Relaxed point defects in NaAsK2 (P63/mmc)

Each is one defect in a periodic cell, named by the atoms that it adds and removes. Nearby atoms may have rearranged, and its site needn't be the most stable one. Unless it was free, the lattice is the bulk crystal's, which may come from another functional.

One interstitial K atom (As24K49Na24, charge +1), relaxed in r2SCAN:
97
Lattice="10.6511 0 -10.5068 -5.3255 9.2241 -10.5068 5.3255 9.2241 10.5068" pbc="T T T"
Na 5.317 9.224 -17.93
K 2.673 7.689 -14.879
K 7.97 7.694 -14.885
K 5.319 12.287 -14.876
Na 7.969 4.625 -13.168
As 5.332 6.142 -13.161
As 2.656 10.762 -13.15
As 7.99 10.769 -13.157
Na 0.023 9.237 -13.135
Na 5.327 9.225 -13.141
Na 7.989 13.817 -13.138
K 2.671 7.682 -11.423
K 7.988 7.685 -11.426
K 5.32 12.296 -11.419
K -5.261 9.223 -10.509
K 7.834 1.617 -9.557
K 0.046 6.126 -9.601
K 5.318 6.152 -9.615
K 10.658 6.191 -9.606
K 7.987 10.743 -9.616
K 2.676 10.764 -9.607
K 10.64 15.181 -9.565
K 5.296 15.357 -9.613
K -2.492 10.879 -9.549
As 10.651 3.003 -7.955
As -2.728 7.727 -7.964
As 8.047 16.942 -7.959
As 5.294 3.089 -7.859
Na 2.659 4.615 -7.866
Na 7.978 4.628 -7.89
As 2.655 7.693 -7.892
As 7.986 7.674 -7.894
Na 0.02 9.221 -7.888
Na 5.325 9.221 -7.887
Na 10.651 9.218 -7.868
As 5.334 12.299 -7.894
As 10.653 12.26 -7.862
Na 2.672 13.839 -7.868
Na 7.965 13.811 -7.89
As 0.036 12.326 -7.848
K 10.609 6.115 -6.171
K -0.016 6.197 -6.168
K 5.317 6.157 -6.154
K 7.986 10.745 -6.156
K 2.679 10.767 -6.151
K 5.372 15.364 -6.17
K 7.912 1.584 -6.131
K -2.591 10.803 -6.137
K 10.645 15.289 -6.143
K 0.011 3.157 -4.381
K 13.24 7.643 -4.388
K 2.666 7.697 -4.366
K 7.971 7.681 -4.365
K 10.663 12.248 -4.355
K 0.033 12.338 -4.351
K 5.341 12.288 -4.367
K 2.739 16.873 -4.377
K 5.271 3.087 -4.344
Na 7.984 4.612 -2.652
As 10.622 6.13 -2.665
As -0.004 6.189 -2.664
Na -0.001 9.235 -2.658
Na 8.004 13.829 -2.657
As 5.367 15.355 -2.662
Na 2.675 4.632 -2.61
As 5.317 6.148 -2.624
Na 5.327 9.226 -2.628
Na 10.622 9.225 -2.635
As 13.372 10.727 -2.569
As 2.667 10.77 -2.628
As 7.997 10.754 -2.629
Na 2.679 13.808 -2.637
As 0.009 15.447 -2.562
As 2.599 1.502 -2.547
K -0.024 3.266 -0.956
K 13.163 7.607 -0.97
K 2.841 16.801 -0.96
K 5.371 3.098 -0.908
K 2.662 7.704 -0.909
K 7.979 7.685 -0.907
K 0.001 12.255 -0.916
K 5.338 12.293 -0.909
K 10.627 12.316 -0.914
K 5.332 6.158 0.904
K 2.667 10.759 0.901
K 7.987 10.767 0.899
Na 2.665 4.644 2.648
As 2.662 7.682 2.636
As 7.998 7.691 2.636
Na 5.326 9.226 2.629
Na 10.631 9.213 2.626
As 5.323 12.308 2.636
Na 2.677 13.83 2.623
K 5.345 6.167 4.361
K 2.681 10.762 4.36
K 7.983 10.758 4.357
Na 5.318 9.223 7.418

One interstitial Na atom (As24K48Na25, charge +1), relaxed in r2SCAN:
97
Lattice="10.6511 0 -10.5068 -5.3255 9.2241 -10.5068 5.3255 9.2241 10.5068" pbc="T T T"
Na 5.326 9.246 -18.321
K 2.636 7.683 -14.857
K 7.953 7.744 -14.885
K 5.17 12.128 -14.848
As 7.983 10.831 -13.3
Na 7.98 4.643 -13.151
As 5.31 6.16 -13.139
Na -0.017 9.22 -13.115
Na 5.291 9.198 -13.117
As 2.612 10.741 -13.104
Na 7.993 13.849 -12.726
K 2.638 7.673 -11.398
K 7.959 7.705 -11.444
K 5.245 12.284 -11.423
K -2.686 10.688 -9.657
K 7.978 10.783 -9.656
K 8.011 1.564 -9.603
K -0.004 6.165 -9.6
K 5.314 6.152 -9.619
K 10.582 6.202 -9.624
K 2.618 10.749 -9.607
K 5.324 15.377 -9.621
K 10.629 15.405 -9.613
As 5.331 3.084 -7.881
Na 2.651 4.622 -7.877
Na 7.976 4.61 -7.869
As -2.67 7.732 -7.855
As 2.65 7.696 -7.873
As 7.963 7.713 -7.922
Na 5.314 9.23 -7.924
Na 10.649 9.256 -7.906
As 5.306 12.304 -7.914
As 10.648 12.313 -7.909
Na 2.662 13.825 -7.877
Na 7.979 13.845 -7.895
As 7.983 16.928 -7.891
As 10.753 3.088 -7.791
Na 0.003 9.226 -7.837
As -0.13 12.297 -7.78
Na -2.61 10.511 -6.428
K 7.92 1.521 -6.161
K 5.314 6.159 -6.163
K 10.517 6.251 -6.193
K 2.706 10.737 -6.16
K 7.983 10.771 -6.18
K 5.32 15.378 -6.166
K 10.631 15.382 -6.15
K -0.023 6.17 -6.128
K -2.684 13.607 -5.314
K -0.008 3.086 -4.352
K 7.945 7.708 -4.355
K 5.337 12.294 -4.356
K 10.641 12.309 -4.359
K 2.687 16.929 -4.351
K 5.303 3.077 -4.345
K 2.667 7.675 -4.349
K 13.325 7.82 -4.324
K 0.149 12.157 -4.318
As 10.704 6.111 -2.703
Na -0.006 9.191 -2.654
As -0.047 15.338 -2.687
As 2.646 1.533 -2.626
Na 2.654 4.616 -2.623
Na 7.976 4.612 -2.643
As 5.328 6.143 -2.617
As -0.009 6.157 -2.609
Na 5.33 9.223 -2.612
Na 10.645 9.239 -2.645
As 2.696 10.733 -2.606
As 7.996 10.759 -2.642
As 13.314 10.794 -2.615
Na 2.677 13.834 -2.64
Na 7.987 13.839 -2.628
As 5.308 15.368 -2.63
K -0.007 3.091 -0.897
K 5.3 3.07 -0.89
K 2.658 7.685 -0.896
K 8.024 7.689 -0.919
K 13.299 7.764 -0.89
K 0.075 12.272 -0.896
K 5.331 12.305 -0.896
K 10.653 12.308 -0.903
K 2.641 16.874 -0.911
K 5.383 6.192 0.877
K 2.694 10.744 0.905
K 7.991 10.776 0.884
Na 2.649 4.617 2.156
As 8.002 7.696 2.597
Na 5.326 9.243 2.627
Na 10.641 9.231 2.597
As 5.315 12.31 2.632
Na 2.655 13.851 2.625
As 2.661 7.626 2.673
K 5.45 6.228 4.315
K 2.656 10.796 4.346
K 7.983 10.773 4.347
Na 5.335 9.238 7.876

One As vacancy (As23K48Na24, charge +2, atomic moments summing to 0.3 μB), relaxed in r2SCAN:
95
Lattice="10.6511 0 -10.5068 -5.3255 9.2241 -10.5068 5.3255 9.2241 10.5068" pbc="T T T"
Na 5.305 8.892 -18.375
K 7.925 7.623 -14.851
K 2.633 7.636 -14.821
K 5.306 12.29 -14.722
As 7.951 10.748 -13.153
Na 7.992 13.827 -13.15
Na 7.944 4.6 -13.135
As 5.286 6.128 -13.134
Na -0.028 9.219 -13.105
Na 5.286 9.197 -13.149
As 2.645 10.766 -13.142
K 2.611 7.683 -11.409
K 7.907 7.676 -11.426
K 5.308 12.289 -11.359
K 7.803 1.438 -9.686
K 5.223 6.162 -9.652
K 10.645 6.357 -9.696
K -2.497 10.654 -9.692
K 10.607 15.284 -9.654
K -0.025 6.124 -9.625
K 2.667 10.743 -9.609
K 7.963 10.755 -9.618
K 5.295 15.362 -9.619
As 5.322 3.046 -7.878
Na 2.617 4.601 -7.889
Na 7.689 4.774 -7.875
As -2.686 7.701 -7.874
As 2.644 7.669 -7.877
As 7.985 7.668 -7.885
Na 0.051 9.179 -7.882
Na 5.305 9.194 -7.88
Na 10.631 9.297 -7.885
As -0.021 12.285 -7.882
As 5.304 12.288 -7.88
As 10.619 12.297 -7.884
Na 2.659 13.824 -7.878
Na 7.946 13.808 -7.882
As 7.956 16.925 -7.883
K 7.791 1.422 -6.067
K -0.017 6.14 -6.148
K 5.211 6.158 -6.104
K 10.638 6.374 -6.068
K -2.478 10.652 -6.064
K 2.669 10.751 -6.135
K 7.951 10.762 -6.139
K 5.302 15.349 -6.136
K 10.592 15.275 -6.106
K -0.016 3.069 -4.417
K 10.618 12.253 -4.35
K 5.278 3.085 -4.318
K 2.61 7.702 -4.339
K 7.898 7.679 -4.345
K 13.36 7.689 -4.34
K 0.026 12.337 -4.331
K 5.302 12.29 -4.348
K 2.691 16.92 -4.337
As 10.642 6.13 -2.652
Na 10.628 9.207 -2.654
As 2.64 1.544 -2.606
Na 2.648 4.626 -2.612
Na 7.967 4.628 -2.641
As -0.035 6.131 -2.614
As 5.304 6.153 -2.625
Na -0.032 9.211 -2.63
Na 5.306 9.233 -2.625
As 7.97 10.745 -2.636
As 2.636 10.75 -2.628
As 13.306 10.75 -2.621
Na 2.659 13.823 -2.626
Na 7.952 13.815 -2.626
As -0.009 15.362 -2.628
As 5.3 15.369 -2.618
K -0.023 3.067 -1.056
K 5.344 3.121 -0.909
K 13.297 7.646 -0.931
K 2.701 7.698 -0.921
K 8.001 7.706 -0.92
K -0.017 12.256 -0.912
K 5.303 12.287 -0.907
K 10.6 12.306 -0.935
K 2.61 16.846 -0.912
K 5.396 6.198 0.856
K 2.655 10.781 0.88
K 7.955 10.757 0.876
Na 2.942 4.784 2.632
As 2.634 7.687 2.627
As 7.972 7.681 2.625
Na 5.313 9.235 2.622
Na 10.572 9.18 2.625
As 5.303 12.295 2.619
Na 2.617 13.843 2.622
K 5.401 6.197 4.401
K 2.644 10.779 4.352
K 7.967 10.751 4.359
Na 5.326 9.201 7.882

One As vacancy (As23K48Na24, charge +3), relaxed in r2SCAN:
95
Lattice="10.6511 0 -10.5068 -5.3255 9.2241 -10.5068 5.3255 9.2241 10.5068" pbc="T T T"
Na 5.307 8.787 -18.384
K 2.643 7.62 -14.814
K 7.91 7.613 -14.84
K 5.303 12.291 -14.684
As 7.953 10.75 -13.162
Na 8.009 13.828 -13.182
Na 7.942 4.601 -13.128
As 5.28 6.127 -13.136
Na -0.022 9.232 -13.099
Na 5.281 9.196 -13.144
As 2.653 10.775 -13.148
K 2.602 7.694 -11.415
K 7.882 7.672 -11.444
K 5.333 12.294 -11.351
K 7.717 1.387 -9.73
K 5.191 6.176 -9.681
K 10.647 6.463 -9.739
K -2.412 10.609 -9.728
K 10.603 15.247 -9.689
K -0.026 6.142 -9.631
K 2.68 10.757 -9.627
K 7.985 10.751 -9.636
K 5.304 15.365 -9.631
As 5.331 3.046 -7.876
Na 2.609 4.619 -7.886
Na 7.602 4.825 -7.871
As -2.675 7.718 -7.875
As 2.647 7.683 -7.876
As 8.002 7.677 -7.894
Na 0.086 9.191 -7.881
Na 5.308 9.204 -7.873
Na 10.653 9.331 -7.889
As -0.023 12.285 -7.886
As 5.318 12.284 -7.883
As 10.631 12.302 -7.891
Na 2.666 13.836 -7.879
Na 7.952 13.792 -7.884
As 7.955 16.933 -7.888
K -0.017 6.166 -6.134
K 5.178 6.181 -6.074
K 2.691 10.759 -6.13
K 7.962 10.759 -6.136
K 10.585 15.244 -6.082
K 5.308 15.348 -6.134
K 7.704 1.375 -6.028
K 10.64 6.47 -6.037
K -2.399 10.615 -6.033
K 0.001 3.09 -4.423
K 5.275 3.124 -4.299
K 2.607 7.718 -4.325
K 7.881 7.683 -4.337
K 13.387 7.697 -4.346
K 10.622 12.246 -4.348
K 5.319 12.295 -4.344
K 0.055 12.355 -4.341
K 2.705 16.935 -4.333
As 10.65 6.132 -2.661
Na 10.639 9.209 -2.656
As 2.646 1.559 -2.601
Na 2.659 4.648 -2.592
Na 7.97 4.64 -2.634
As -0.034 6.141 -2.611
As 5.309 6.172 -2.618
Na -0.036 9.219 -2.637
Na 5.314 9.249 -2.623
As 2.642 10.761 -2.631
As 7.982 10.75 -2.636
As 13.313 10.756 -2.62
Na 2.67 13.831 -2.63
Na 7.957 13.819 -2.628
As 0.002 15.365 -2.639
As 5.306 15.381 -2.62
K -0.021 3.074 -1.093
K 13.319 7.626 -0.952
K 5.362 3.147 -0.907
K 2.722 7.723 -0.923
K 8.019 7.723 -0.926
K -0.011 12.249 -0.936
K 5.311 12.308 -0.912
K 10.592 12.329 -0.945
K 2.6 16.837 -0.924
K 5.43 6.234 0.832
K 2.666 10.802 0.869
K 7.957 10.775 0.87
Na 3.032 4.842 2.622
As 2.631 7.695 2.623
As 7.979 7.693 2.622
Na 10.548 9.17 2.622
Na 5.326 9.25 2.618
As 5.306 12.316 2.621
Na 2.626 13.843 2.623
K 5.439 6.221 4.414
K 2.658 10.791 4.365
K 7.977 10.765 4.368
Na 5.334 9.212 7.89

One K vacancy (As24K47Na24, charge -1), relaxed in r2SCAN:
95
Lattice="10.6511 0 -10.5068 -5.3255 9.2241 -10.5068 5.3255 9.2241 10.5068" pbc="T T T"
Na 5.321 9.211 -18.502
K 7.585 10.99 -16.439
K 2.608 7.728 -14.878
K 8.046 7.734 -14.888
Na 5.322 9.312 -13.238
Na 7.907 13.793 -13.229
Na 8 4.64 -13.146
As 5.32 6.181 -13.149
Na -0.045 9.201 -13.101
As 2.57 10.712 -13.068
As 8.068 10.71 -13.066
K 5.32 12.298 -11.804
K 2.666 7.705 -11.412
K 7.973 7.689 -11.407
K 7.95 1.521 -9.573
K -0.012 6.189 -9.594
K 5.293 6.19 -9.59
K 10.639 6.191 -9.56
K -2.634 10.74 -9.568
K 2.705 10.785 -9.601
K 7.927 10.768 -9.593
K 5.312 15.319 -9.608
K 10.631 15.331 -9.597
As 10.648 3.075 -8.099
Na 7.973 4.617 -7.989
As 5.327 3.091 -7.864
Na 2.66 4.61 -7.876
As -2.688 7.676 -7.871
As 2.641 7.689 -7.852
As 7.961 7.668 -7.851
As 5.313 12.299 -7.856
As 10.639 12.278 -7.851
Na 7.978 13.833 -7.864
As 8.002 16.905 -7.854
Na 5.309 9.224 -7.842
Na -0.082 9.269 -7.758
As -0.017 12.317 -7.848
Na 2.655 13.835 -7.846
Na 10.624 9.123 -7.749
K 5.314 15.367 -6.15
K -0.004 6.132 -6.15
K 5.347 6.126 -6.126
K 2.66 10.76 -6.139
K 7.969 10.778 -6.142
K 10.649 15.408 -6.136
K 8.377 1.761 -5.942
K 10.657 5.68 -5.928
K 5.334 3.006 -4.372
K 2.67 7.674 -4.352
K 8.06 7.717 -4.378
K 13.241 7.71 -4.365
K -0.02 12.231 -4.367
K 10.641 12.319 -4.355
K 2.639 16.896 -4.352
K 0.002 3.061 -4.348
K 5.307 12.313 -4.328
Na 8.066 4.571 -2.731
As 2.647 1.52 -2.636
Na 2.684 4.596 -2.627
As 0.021 6.144 -2.637
As 5.356 6.14 -2.641
As 10.647 6.252 -2.556
Na 0.034 9.2 -2.591
Na 5.348 9.222 -2.642
Na 10.649 9.276 -2.59
As 2.678 10.747 -2.612
As 7.981 10.79 -2.615
As 13.304 10.783 -2.638
Na 2.633 13.817 -2.619
Na 7.976 13.862 -2.624
As -0.033 15.352 -2.637
As 5.296 15.361 -2.614
K 0 3.08 -0.932
K 5.334 3.084 -0.9
K 2.691 7.655 -0.893
K 7.994 7.674 -0.906
K 13.306 7.674 -0.895
K -0.033 12.29 -0.9
K 5.315 12.293 -0.861
K 10.659 12.347 -0.895
K 2.621 16.901 -0.893
K 5.368 6.155 0.911
K 2.61 10.731 0.914
K 8.025 10.743 0.91
Na 2.665 4.617 2.506
As 2.664 7.671 2.644
Na 5.322 9.219 2.63
As 5.319 12.29 2.633
Na 2.648 13.826 2.63
As 7.998 7.698 2.652
Na 10.731 9.257 2.733
K 5.286 6.135 4.376
K 2.662 10.766 4.363
K 7.979 10.757 4.36
Na 5.298 9.21 7.886
